Relaxed structures: GaSb/GaAs0.375Sb0.625 on GaAs0.375Sb0.625(001)

Each layer is strained to the substrate's lattice, and an alloy is one quasirandom cell.

A superlattice of the two layers (As11Ga48Sb37), relaxed in r2SCAN:
96
Lattice="8.3962 0 0 0 8.3962 0 0 0 36.5824" pbc="T T T"
Ga 4.166 0.008 0.673
Ga 0.029 0.089 0.735
Ga 0.029 4.109 0.735
Ga 4.166 4.191 0.673
Sb 6.282 0.017 2.249
Sb 6.282 4.181 2.249
Sb 2.113 0.018 2.308
Sb 2.113 4.181 2.308
Ga 6.273 2.099 3.846
Ga 6.298 6.297 3.811
Ga 2.12 2.099 3.888
Ga 2.098 6.297 3.851
Sb 8.385 2.099 5.415
Sb 4.207 6.297 5.409
Sb 8.387 6.297 5.41
Sb 4.206 2.099 5.456
Ga 4.201 4.21 7.003
Ga 8.392 4.2 6.989
Ga 4.201 8.384 7.003
Ga 8.392 8.395 6.989
Sb 2.096 4.202 8.57
Sb 6.3 4.202 8.569
Sb 2.096 8.393 8.57
Sb 6.3 8.393 8.569
Ga 2.099 2.099 10.148
Ga 6.298 2.099 10.134
Ga 6.298 6.297 10.139
Ga 2.098 6.297 10.152
Sb 4.208 2.099 11.717
Sb 8.387 2.099 11.716
Sb 4.208 6.297 11.719
Sb 8.387 6.297 11.714
Ga 4.216 0.001 13.293
Ga 4.216 4.197 13.293
Ga 8.381 4.202 13.286
Ga 8.381 8.393 13.286
Sb 2.097 4.202 14.829
Sb 2.097 8.393 14.829
Sb 6.303 4.202 14.895
Sb 6.303 8.393 14.895
Ga 2.084 2.099 16.381
Ga 2.103 6.297 16.397
Ga 6.313 2.099 16.473
Ga 6.3 6.297 16.489
Sb 0.047 2.099 18.021
Sb 4.154 2.099 17.968
Sb 0.049 6.297 18.017
Sb 4.157 6.297 18.016
Ga 4.097 0.025 19.562
Ga 0.118 4.201 19.598
Ga 4.097 4.174 19.562
Ga 0.118 8.393 19.598
Sb 6.288 0.014 21.03
Sb 6.288 4.184 21.03
As 2.124 0.012 21.053
As 2.124 4.186 21.053
Ga 2.17 6.297 22.417
Ga 2.112 2.099 22.471
Ga 6.296 2.099 22.607
Ga 6.201 6.297 22.551
As 0.028 2.099 23.911
As 4.176 2.099 23.912
As 4.16 6.297 23.914
Sb 0.016 6.297 23.968
Ga 4.18 0.005 25.286
Ga 4.18 4.193 25.286
Ga 0.012 0.128 25.397
Ga 0.012 4.07 25.397
Sb 2.131 0.041 26.913
Sb 6.26 0.039 26.916
Sb 2.131 4.157 26.913
Sb 6.26 4.159 26.916
Ga 2.098 6.297 28.402
Ga 2.208 2.099 28.525
Ga 6.3 6.297 28.45
Ga 6.177 2.099 28.565
Sb 0.026 2.099 30.007
As 4.161 2.099 30.011
Sb 0.034 6.297 30.005
Sb 4.168 6.297 29.992
Ga 4.11 0.103 31.47
Ga 4.11 4.095 31.47
Ga 0.106 0.004 31.579
Ga 0.106 4.194 31.579
As 2.144 0.031 32.982
Sb 6.269 0.033 32.99
As 2.144 4.167 32.982
Sb 6.269 4.165 32.99
Ga 2.205 6.297 34.323
Ga 2.112 2.099 34.424
Ga 6.163 6.297 34.484
Ga 6.299 2.099 34.592
Sb 0.025 6.297 35.84
As 0.042 2.099 35.879
As 4.165 2.099 35.882
As 4.144 6.297 35.881
